Relaxed surfaces of LuBiO3 (R-3)

Miller indices refer to the conventional cell with roughly a = 5.9 Å, c = 14.7 Å. A slab's termination, or an adsorbate's site, needn't be the most stable one. Unless it was free, the lattice is the bulk crystal's, which may come from another functional.

A (0001) slab (6 Bi, 6 Lu and 18 O atoms), relaxed in r2SCAN:
30
Lattice="5.9244 0 0 -2.9622 5.1307 0 0 0 29.1675" pbc="T T F"
Bi 0 0 7.756
O 1.857 0.068 8.718
O 4.937 1.574 8.718
O 2.093 3.489 8.718
Lu 0 3.42 9.506
Lu 2.962 1.71 9.983
O 1.081 2.175 11.022
O -1.619 3.107 11.022
O 0.538 4.979 11.022
Bi 0 0 11.763
Bi 0 3.42 12.62
O 1.599 0.195 13.358
O 4.956 1.287 13.358
O 2.332 3.648 13.358
Lu 2.962 1.71 14.174
Lu 0 0 14.993
O 3.931 0.423 15.809
O 1.363 1.515 15.809
O 3.593 3.193 15.809
Bi 0 3.42 16.547
Bi 2.962 1.71 17.404
O -0.538 1.862 18.146
O 1.619 3.734 18.146
O -1.081 4.666 18.146
Lu 0 0 19.184
Lu 0 3.42 19.662
O 3.949 0.136 20.449
O 1.105 1.642 20.449
O 3.832 3.352 20.449
Bi 2.962 1.71 21.412
